Relaxed structures from a DFT study of an ordered monolayer of the phosphonic acid C12H27O3P (R-PO(OH)2 → RPO3H* + ½ H2, R = dodecyl) on bare Au(111)

They can include metastable forms, forms that only their symmetry keeps from distorting, and reference structures, such as a clean host or a free molecule. Many lattices were held, and may come from another functional. Learned potentials proposed many of the starting structures, and made any amorphous part.

A slab (12 Au, 12 C, 26 H, 3 O and 1 P atoms), relaxed in rev-vdW-DF2 with the first 6 atoms held:
54
Lattice="0 5.0219 0 -4.3491 -2.5109 0 0 0 48" pbc="T T F"
Au -1.45 -0.837 1
Au -2.899 1.674 1
Au 0 1.674 1
Au -2.899 -1.674 3.367
Au -1.45 0.837 3.367
Au 0 3.348 3.367
Au -2.913 0.012 5.749
Au -4.347 -2.503 5.757
Au -1.463 2.499 5.766
Au -1.475 -0.821 8.102
Au -0.031 1.67 8.104
Au -2.918 1.685 8.156
O -4.096 -0.78 10.291
O -3.085 1.62 10.49
H -1.943 3.01 10.839
O -1.227 3.711 10.917
P -4.083 0.578 10.992
C -3.75 0.24 12.736
H -0.532 0.909 12.676
H -2.729 -0.179 12.754
H -3.724 1.2 13.283
C -0.405 1.772 13.355
H -1.398 2.255 13.427
H -3.329 -1.722 14.649
C -4.314 -1.223 14.737
H -1.145 -0.527 14.709
H -4.15 -0.354 15.404
C -0.96 0.328 15.388
H -1.938 0.836 15.504
H -3.869 1.801 16.626
C -0.495 -0.196 16.746
H -1.69 3.021 16.723
H -0.301 0.658 17.425
C -1.489 3.871 17.404
H -2.461 -0.635 17.533
H -0.045 2.819 18.626
H -2.216 1.535 18.743
C -1.016 3.337 18.756
C -2.011 2.387 19.42
H -0.812 4.188 19.435
H -2.981 2.908 19.549
H -0.565 1.34 20.642
H -2.727 0.055 20.781
C -1.534 1.861 20.773
C -2.528 0.917 21.447
H -1.325 2.716 21.445
H -3.501 1.434 21.563
H -1.091 -0.111 22.692
H -3.269 -1.406 22.838
C -2.06 0.409 22.811
C -3.068 -0.528 23.474
H -1.862 1.272 23.472
H -4.031 -0.017 23.642
H -2.707 -0.895 24.448

A slab (12 Au, 12 C, 26 H, 3 O and 1 P atoms), relaxed in rev-vdW-DF2 with the first 6 atoms held:
54
Lattice="0 5.0219 0 -4.3491 -2.5109 0 0 0 48" pbc="T T F"
Au -1.45 -0.837 1
Au -2.899 1.674 1
Au 0 1.674 1
Au -2.899 -1.674 3.367
Au -1.45 0.837 3.367
Au 0 3.348 3.367
Au -1.465 2.511 5.747
Au -2.892 0.011 5.764
Au -0.003 5.01 5.756
Au -1.456 -0.821 8.102
Au -0.022 1.677 8.099
Au -2.913 1.671 8.154
O -1.382 3.935 10.291
O -2.951 1.856 10.489
H -3.591 0.171 10.834
O -3.839 -0.8 10.91
P -2.551 3.242 10.99
H -1.06 0.003 12.667
C -2.094 3.127 12.737
H -1.224 2.448 12.758
H -2.914 2.63 13.286
C -1.74 -0.536 13.352
H -2.654 0.085 13.429
H -0.166 3.746 14.635
H -0.109 1.256 14.692
C -1.091 4.349 14.73
C -0.752 0.669 15.377
H -1.756 3.773 15.403
H -1.679 1.264 15.499
H -3.476 2.444 16.601
H -3.421 -0.054 16.691
C -0.053 0.529 16.729
C -4.054 -0.646 17.38
H -0.693 -0.059 17.415
H -0.63 2.458 17.519
H -2.415 -1.389 18.583
C -3.341 -0.796 18.724
H -2.36 1.135 18.704
H -3.975 -1.391 19.41
C -2.994 0.535 19.386
H -3.921 1.124 19.528
H -1.355 -0.209 20.59
C -2.287 0.374 20.732
H -1.308 2.305 20.747
H -2.919 -0.236 21.406
C -1.954 1.7 21.413
H -2.884 2.288 21.543
H -0.335 0.953 22.636
C -1.269 1.531 22.77
H -0.3 3.486 22.83
H -1.912 0.917 23.427
C -0.957 2.859 23.455
H -1.879 3.435 23.641
H -0.455 2.709 24.424

A slab (12 Au, 12 C, 26 H, 3 O and 1 P atoms), relaxed in rev-vdW-DF2 with the first 6 atoms held:
54
Lattice="0 5.0219 0 -4.3491 -2.5109 0 0 0 48" pbc="T T F"
Au -1.45 -0.837 1
Au -2.899 1.674 1
Au 0 1.674 1
Au -2.899 -1.674 3.367
Au -1.45 0.837 3.367
Au 0 3.348 3.367
Au -2.906 -0.007 5.75
Au -4.333 2.512 5.766
Au -1.448 2.488 5.756
Au -2.895 1.646 8.127
Au -0.005 1.628 8.136
Au -1.439 4.154 8.094
O -2.83 1.475 10.405
O -0.055 1.901 10.369
H -2.176 3.179 10.789
O -1.923 -0.876 10.885
P -3.207 0.109 10.983
C -3.535 0.374 12.744
H -0.153 3.42 12.768
H -2.236 2.095 12.868
H -3.691 -0.611 13.221
H -1.51 0.614 13.496
C -2.455 1.19 13.461
H -3.856 2.12 14.815
C -2.876 1.606 14.871
H -1.688 3.41 14.897
H -3.042 0.708 15.499
H -0.893 2.018 15.642
C -1.87 2.533 15.55
H -3.307 -1.502 16.829
H -1.155 -0.182 16.922
C -2.324 3.018 16.926
H -2.496 2.148 17.589
C -1.336 3.975 17.592
H -0.355 3.472 17.703
H -2.788 -0.038 18.838
C -1.808 -0.541 18.954
H -0.639 1.28 18.953
C -0.827 0.419 19.624
H -1.992 3.617 19.623
H -4.197 2.427 19.747
H -2.285 1.436 20.86
C -1.308 0.929 20.982
H -0.13 2.746 20.998
H -1.501 0.066 21.649
C -0.323 1.879 21.66
H -3.695 -1.142 21.775
H -1.769 2.89 22.907
C -0.796 2.378 23.025
H -3.947 1.692 23.079
C -4.148 0.805 23.702
H -0.99 1.51 23.681
H -3.183 0.299 23.873
H -0.171 3.667 24.678

A slab (28 Au, 24 C, 52 H, 6 O and 2 P atoms), relaxed in rev-vdW-DF2 with the first 14 atoms held:
112
Lattice="-2.8994 10.0437 0 -4.3491 -2.5109 0 0 0 48" pbc="T T F"
Au -4.349 -0.837 1
Au -1.45 -0.837 1
Au -2.899 1.674 1
Au -4.349 4.185 1
Au -1.45 4.185 1
Au -5.799 6.696 1
Au -2.899 6.696 1
Au -2.899 -1.674 3.367
Au -4.349 0.837 3.367
Au -1.45 0.837 3.367
Au -5.799 3.348 3.367
Au -2.899 3.348 3.367
Au -4.349 5.859 3.367
Au -2.899 8.37 3.367
Au -0.022 0.047 5.735
Au -5.789 5.054 5.736
Au -4.344 7.579 5.733
Au -2.93 0.047 5.794
Au -4.325 2.543 5.774
Au -1.456 2.535 5.782
Au -2.894 5.071 5.763
Au -1.451 -0.761 8.133
Au -1.433 4.244 8.118
Au -4.346 4.286 8.092
Au -5.817 6.805 8.092
Au -2.94 6.813 8.106
Au -4.342 -0.775 8.195
Au -2.906 1.753 8.218
O -4.446 4.194 10.349
O -2.674 7.171 10.322
O -2.626 1.882 10.486
O -4.429 -1.215 10.553
H -2.727 4.576 10.775
O -1.759 4.838 10.838
H -2.804 -0.744 10.874
O -1.82 -0.52 10.899
P -5.839 3.915 10.935
P -1.498 1.05 11.092
H -4.685 6.21 12.141
H -6.374 6.423 12.598
H -4.761 0.687 12.715
C -5.708 4.36 12.674
C -1.453 1.3 12.892
C -5.455 5.865 12.856
H -2.125 3.35 13.075
H -4.866 3.773 13.08
H -2.272 6.547 13.203
H -0.638 0.651 13.263
H -2.394 0.9 13.312
C -1.226 2.755 13.319
H -4.018 8.045 13.817
C -5.01 6.173 14.283
H -5.672 8.234 14.399
H -4.088 5.596 14.502
H -4.233 2.272 14.57
C -4.743 7.652 14.557
C -0.896 2.893 14.809
H -4.341 -0.215 15.039
H -1.581 4.933 15.042
H -5.766 5.799 15.001
C -5.009 1.834 15.228
H -1.71 2.454 15.419
H -3.233 9.77 15.607
C -4.224 7.879 15.976
H -3.292 7.294 16.115
H -1.988 -0.117 16.206
H -3.597 3.918 16.343
C -3.956 9.339 16.327
C -4.578 2.018 16.683
H -4.948 7.457 16.7
H -3.653 1.438 16.868
H -5.269 4.061 16.894
C -4.335 3.484 17.048
H -3.893 -1.138 17.425
H -5.343 1.589 17.359
C -3.423 9.512 17.749
H -6.836 6.416 17.859
H -1.195 1.505 18.038
C -4.608 -1.59 18.14
H -2.877 5.596 18.116
C -3.841 3.689 18.479
H -4.139 9.063 18.465
H -2.903 3.117 18.627
H -4.537 5.727 18.709
C -3.595 5.156 18.837
H -4.572 3.254 19.188
H -3.097 0.469 19.272
C -4.069 -1.445 19.561
H -6.028 8.018 19.654
H -4.75 0.584 19.882
H -2.111 7.262 19.918
C -3.812 0.002 19.978
H -0.43 0.599 20.271
C -3.072 5.351 20.26
H -2.129 4.781 20.382
H -3.769 7.386 20.513
C -2.828 6.813 20.633
H -3.786 4.903 20.978
H -2.317 2.08 21.135
C -3.277 0.137 21.404
H -2.337 -0.44 21.493
H -5.692 6.415 21.736
C -3.035 1.589 21.814
H -3.971 2.171 21.775
H -3.99 -0.336 22.106
C -2.304 6.993 22.058
H -5.714 3.907 22.173
C -6.409 5.945 22.428
H -2.995 9.038 22.378
H -2.636 1.664 22.838
H -3.023 6.543 22.768
H -6.007 6.045 23.449

A slab (28 Au, 24 C, 52 H, 6 O and 2 P atoms), relaxed in rev-vdW-DF2 with the first 14 atoms held:
112
Lattice="-2.8994 10.0437 0 -4.3491 -2.5109 0 0 0 48" pbc="T T F"
Au -4.349 -0.837 1
Au -1.45 -0.837 1
Au -2.899 1.674 1
Au -4.349 4.185 1
Au -1.45 4.185 1
Au -5.799 6.696 1
Au -2.899 6.696 1
Au -2.899 -1.674 3.367
Au -4.349 0.837 3.367
Au -1.45 0.837 3.367
Au -5.799 3.348 3.367
Au -2.899 3.348 3.367
Au -4.349 5.859 3.367
Au -2.899 8.37 3.367
Au -5.808 5.04 5.73
Au -4.364 7.563 5.73
Au -2.911 0.021 5.767
Au -0.032 0.039 5.77
Au -4.355 2.542 5.771
Au -1.433 2.535 5.781
Au -2.908 5.016 5.752
Au -3.025 6.766 8.024
Au -4.388 4.188 8.109
Au -5.874 6.733 8.109
Au -4.365 -0.815 8.241
Au -1.49 -0.777 8.154
Au -2.92 1.702 8.174
Au -1.435 4.116 8.159
O -2.364 5.534 9.85
O -4.901 4.78 10.267
O -4.461 8.795 10.436
O -4.077 -0.644 10.745
P -5.998 3.917 10.9
H -1.309 1.32 11.091
H -3.356 7.879 11.117
P -2.639 -0.478 11.23
O -2.288 1.088 11.187
H -4.571 2.219 11.708
O -2.706 7.318 11.667
H -2.592 3.85 11.972
C -5.372 2.82 12.177
H -4.963 6.941 12.606
C -2.112 4.432 12.778
H -6.678 7.307 12.763
C -2.492 -1.001 12.957
H -4.901 3.449 12.95
H -2.901 5.068 13.223
C -5.683 7.553 13.175
H -1.467 -0.749 13.289
H -5.143 0.322 13.36
H -3.182 -0.372 13.546
H -3.114 2.014 13.783
C -1.542 3.492 13.84
H -2.341 7.825 14.305
C -2.589 2.626 14.537
H -4.945 5.13 14.483
H -5.349 1.573 14.599
C -5.635 7.171 14.657
C -5.821 5.671 14.891
H -3.356 3.28 14.999
H -1.235 1.054 15.142
H -4.67 7.499 15.096
H -6.42 7.727 15.204
H -3.566 0.233 15.628
C -1.99 1.718 15.611
H -2.684 5.952 15.918
H -1.439 2.335 16.344
H -5.314 3.252 16.288
C -3.016 0.862 16.351
C -6.015 5.301 16.361
C -1.877 6.314 16.588
H -3.775 1.523 16.815
H -2.542 8.363 16.758
H -1.623 -0.67 16.966
H -5.146 5.648 16.957
H -3.898 -1.587 17.423
C -2.398 -0.027 17.428
H -3.191 4.083 17.571
C -2.232 5.971 18.034
H -1.505 3.929 18.088
C -3.411 -0.913 18.152
H -1.87 0.604 18.165
C -2.446 4.479 18.291
H -3.153 6.519 18.316
H -4.22 -0.281 18.57
H -5.788 3.839 18.709
H -4.854 7.704 18.864
H -2.709 9.14 19.244
H -3.816 2.264 19.304
C -5.689 8.303 19.276
C -2.913 4.19 19.717
H -2.154 2.169 19.9
H -3.866 4.726 19.893
H -2.335 -1.062 20.02
C -3.112 2.709 20.035
C -6.673 7.366 19.975
H -0.307 0.409 20.319
H -2.189 4.623 20.434
H -5.118 6.144 20.839
H -2.917 7.33 21.024
H -4.477 0.493 21.069
C -6.057 6.627 21.164
C -3.634 2.47 21.453
H -4.6 2.996 21.574
H -2.837 0.462 21.755
C -3.805 0.989 21.79
C -2.634 8.088 21.772
H -5.765 7.362 21.937
H -3.567 8.546 22.143
H -2.941 2.939 22.177
H -6.508 5.055 22.618
H -4.228 0.845 22.797

A slab (28 Au, 24 C, 52 H, 6 O and 2 P atoms), relaxed in rev-vdW-DF2 with the first 14 atoms held:
112
Lattice="-2.8994 10.0437 0 -4.3491 -2.5109 0 0 0 48" pbc="T T F"
Au -4.349 -0.837 1
Au -1.45 -0.837 1
Au -2.899 1.674 1
Au -4.349 4.185 1
Au -1.45 4.185 1
Au -5.799 6.696 1
Au -2.899 6.696 1
Au -2.899 -1.674 3.367
Au -4.349 0.837 3.367
Au -1.45 0.837 3.367
Au -5.799 3.348 3.367
Au -2.899 3.348 3.367
Au -4.349 5.859 3.367
Au -2.899 8.37 3.367
Au -0.014 0.026 5.739
Au -2.895 0.024 5.757
Au -4.347 2.545 5.763
Au -1.462 2.541 5.751
Au -5.802 5.047 5.751
Au -2.912 5.07 5.762
Au -4.335 7.574 5.774
Au -4.36 -0.79 8.109
Au -2.899 1.719 8.137
Au -1.467 4.207 8.105
Au -4.354 4.27 8.087
Au -5.828 6.803 8.118
Au -1.449 -0.765 8.223
Au -2.947 6.803 8.154
O -4.481 4.363 10.273
O -3.143 1.473 10.443
O -2.74 6.73 10.381
O -1.446 -0.494 10.74
H -4.649 1.85 10.662
O -5.639 2.131 10.717
O -4.048 -0.782 10.795
P -5.737 3.734 10.887
H -4.114 -1.748 10.982
P -2.761 0.148 11.132
H -4.776 6.012 12.263
H -1.889 2.41 12.636
C -5.621 4.058 12.66
H -6.471 6.052 12.789
C -2.89 0.5 12.904
H -3.939 0.812 13.046
H -4.713 3.527 13.003
C -5.498 5.556 12.967
H -2.14 6.11 13.166
C -1.944 1.606 13.395
H -2.748 -0.434 13.472
H -0.922 1.198 13.5
H -4.183 7.734 13.972
C -5.024 5.793 14.401
H -1.342 4.061 14.535
H -4.062 5.261 14.547
H -3.425 2.623 14.593
C -2.414 2.193 14.729
C -4.832 7.268 14.74
H -5.81 7.787 14.675
H -5.735 5.336 15.118
C -1.488 3.268 15.294
H -4.835 0.322 15.479
H -2.532 1.385 15.475
H -3.412 9.45 15.67
C -4.228 7.499 16.123
H -3.252 6.978 16.185
H -2.12 -0.555 16.406
H -5.248 3.236 16.429
H -3.003 4.353 16.396
C -4.038 8.977 16.454
C -2.012 3.897 16.585
H -4.872 7.029 16.893
C -5.424 2.437 17.176
H -2.189 3.103 17.336
H -4.043 -1.381 17.358
H -4.433 1.978 17.364
C -3.411 9.226 17.824
H -6.78 6.201 17.878
C -0.327 0.665 18.139
H -1.308 1.176 18.073
H -2.58 6.043 18.284
H -4.8 4.89 18.351
C -5.947 3.058 18.471
H -4.041 8.759 18.606
H -3.244 0.369 19.066
C -4.995 4.082 19.084
H -1.791 4.765 19.209
H -4.013 3.603 19.268
C -4.066 -1.584 19.515
H -5.984 7.951 19.583
H -4.872 0.41 19.75
C -3.892 -0.099 19.833
H -6.478 5.202 20.19
H -0.354 0.46 20.291
H -4.284 6.468 20.326
C -5.517 4.688 20.385
H -2.507 2.146 20.798
C -4.545 5.664 21.044
H -5.753 3.874 21.098
C -3.305 0.158 21.221
H -2.323 -0.344 21.297
H -3.593 5.141 21.264
C -3.152 1.645 21.541
H -4.13 2.155 21.526
H -3.949 -0.322 21.981
H -6.03 6.823 22.099
C -5.09 6.289 22.328
H -3.824 8.064 22.313
H -2.705 1.805 22.535
H -5.362 5.485 23.035
C -4.105 7.246 22.995
H -3.177 6.723 23.28
H -4.529 7.699 23.906

A slab (16 Au, 12 C, 26 H, 3 O and 1 P atoms), relaxed in rev-vdW-DF2 with the first 8 atoms held:
58
Lattice="-2.8994 5.0219 0 -4.3491 -2.5109 0 0 0 48" pbc="T T F"
Au -4.349 -0.837 1
Au -1.45 -0.837 1
Au -5.799 1.674 1
Au -2.899 1.674 1
Au -2.899 -1.674 3.367
Au -4.349 0.837 3.367
Au -1.45 0.837 3.367
Au -2.899 3.348 3.367
Au -5.794 0 5.74
Au -4.362 2.52 5.735
Au -2.903 -0.01 5.758
Au -0.025 0.01 5.779
Au -4.394 -0.815 8.132
Au -5.804 1.677 8.115
Au -2.912 1.687 8.095
Au -4.348 4.165 8.149
O -4.116 -0.434 10.326
O -4.462 3.986 10.467
P -2.986 -1.18 11.041
H -2.847 4.549 10.958
O -6.229 2.274 11.105
H -1.868 1.248 12.066
H -3.582 1.486 12.408
C -2.909 -0.551 12.731
C -2.675 0.968 12.77
H -2.084 -1.088 13.233
H -3.841 -0.827 13.254
H -5.654 0.745 13.558
H -2.985 3.491 14.025
C -2.308 1.436 14.179
C -2.063 2.94 14.299
H -1.397 0.896 14.508
H -3.101 1.134 14.891
H -4.965 2.661 15.145
H -3.75 -2.133 15.626
C -5.974 0.833 15.707
C -5.726 2.33 15.877
H -5.049 0.279 15.97
H -2.387 3.012 16.439
H -1.394 -0.462 16.717
H -3.071 -0.263 17.23
C -5.27 2.712 17.285
C -2.136 -0.81 17.462
H -4.338 2.164 17.526
H -6.021 2.367 18.021
H -5.053 -1.082 18.303
H -2.382 1.612 18.816
C -1.663 -0.429 18.865
C -1.442 1.073 19.047
H -3.621 4.054 19.09
H -2.399 -0.786 19.61
H -4.394 0.838 19.884
H -6.064 0.998 20.467
C -0.975 1.457 20.451
C -5.118 0.452 20.619
H -4.382 -1.588 20.677
H -1.714 1.096 21.19
H -4.744 0.704 21.624

A slab (16 Au, 12 C, 26 H, 3 O and 1 P atoms), relaxed in rev-vdW-DF2 with the first 8 atoms held:
58
Lattice="-2.8994 5.0219 0 -4.3491 -2.5109 0 0 0 48" pbc="T T F"
Au -4.349 -0.837 1
Au -1.45 -0.837 1
Au -5.799 1.674 1
Au -2.899 1.674 1
Au -2.899 -1.674 3.367
Au -4.349 0.837 3.367
Au -1.45 0.837 3.367
Au -2.899 3.348 3.367
Au -4.354 2.515 5.732
Au -1.453 2.497 5.747
Au -2.911 -0.022 5.775
Au -0.012 0.01 5.755
Au -1.506 -0.851 8.1
Au -5.818 1.674 8.094
Au -2.93 1.684 8.12
Au -4.405 -0.803 8.185
O -3.732 4.115 10.215
O -4.453 -0.927 10.559
H -3.098 0.094 11.082
P -0.878 0.361 11.081
O -2.407 0.788 11.308
H -3.812 2.882 12.409
H -6.335 2.23 12.45
C -3.06 4.893 12.669
C -3.671 3.603 13.233
H -4.585 -1.794 13.376
H -4.671 3.82 13.655
H -1.788 2.759 13.858
H -3.536 0.956 13.96
C -2.787 2.95 14.297
C -3.373 1.638 14.819
H -2.624 3.65 15.141
H -4.372 1.83 15.254
H -1.494 0.747 15.432
H -3.257 -1.057 15.533
C -2.496 0.944 15.862
C -3.091 -0.365 16.383
H -2.327 1.631 16.715
H -4.093 -0.166 16.81
H -4.117 3.767 17.006
H -5.864 1.959 17.13
C -2.219 -1.053 17.433
C -5.713 2.666 17.97
H -2.051 -0.355 18.277
H -3.821 -2.158 18.382
H -3.832 1.822 18.625
H -5.571 -0.013 18.719
C -4.844 2.001 19.038
C -5.413 0.684 19.567
H -4.704 2.703 19.884
H -2.066 3.374 20.003
H -3.516 -0.157 20.164
H -0.887 0.487 20.306
C -4.515 0.014 20.607
C -0.729 1.204 21.13
H -4.357 0.711 21.451
H -1.702 1.355 21.626
H -4.398 -1.78 21.857

A slab (16 Au, 12 C, 26 H, 3 O and 1 P atoms), relaxed in rev-vdW-DF2 with the first 8 atoms held:
58
Lattice="-2.8994 5.0219 0 -4.3491 -2.5109 0 0 0 48" pbc="T T F"
Au -4.349 -0.837 1
Au -1.45 -0.837 1
Au -5.799 1.674 1
Au -2.899 1.674 1
Au -2.899 -1.674 3.367
Au -4.349 0.837 3.367
Au -1.45 0.837 3.367
Au -2.899 3.348 3.367
Au -5.791 -0.011 5.734
Au -4.357 2.511 5.745
Au -2.892 -0.021 5.754
Au -0.021 -0.005 5.776
Au -4.374 -0.877 8.101
Au -5.79 1.638 8.118
Au -2.896 1.651 8.094
Au -4.332 4.118 8.183
O -4.092 -0.337 10.226
O -4.465 4.083 10.557
P -3.011 -1.024 11.075
H -2.893 4.716 11.061
O -6.287 2.451 11.261
H -5.208 0.152 12.397
H -2.694 0.811 12.5
C -3.096 -0.202 12.684
C -4.529 -0.11 13.228
H -2.41 -0.707 13.388
H -4.846 -1.098 13.611
H -4.325 1.919 13.925
H -2.416 3.834 13.933
C -4.678 0.947 14.322
C -6.121 1.095 14.805
H -4.019 0.706 15.18
H -2.129 2.638 15.208
H -1.149 0.054 15.505
H -5.945 3.151 15.464
C -6.297 2.181 15.867
C -0.487 -0.181 16.363
H -5.638 1.957 16.729
H -3.74 3.869 16.761
H -4.643 -0.644 17.036
H -2.746 1.299 17.099
C -0.646 0.896 17.435
C -2.079 1.05 17.948
H -4.327 -1.852 18.287
H -2.436 0.077 18.337
H -1.851 3.086 18.639
H -4.317 2.533 18.681
C -2.222 2.119 19.032
C -3.654 2.296 19.537
H -4.022 1.337 19.949
H -1.563 1.865 19.885
H -3.421 4.345 20.18
H -3.003 -1.185 20.262
C -3.792 3.391 20.596
C -5.226 3.57 21.093
H -3.13 3.154 21.45
H -5.61 2.641 21.544
H -2.399 -0.654 21.849

A slab (16 Au atoms), relaxed in rev-vdW-DF2 with the first 8 atoms held:
16
Lattice="-2.8994 5.0219 0 -4.3491 -2.5109 0 0 0 48" pbc="T T F"
Au -4.349 -0.837 1
Au -1.45 -0.837 1
Au -5.799 1.674 1
Au -2.899 1.674 1
Au -2.899 -1.674 3.367
Au -4.349 0.837 3.367
Au -1.45 0.837 3.367
Au -2.899 3.348 3.367
Au -2.909 -0.002 5.748
Au -0.012 -0.003 5.746
Au -4.359 2.509 5.746
Au -1.461 2.51 5.744
Au -4.368 -0.841 8.159
Au -1.469 -0.844 8.16
Au -5.817 1.67 8.159
Au -2.919 1.669 8.157
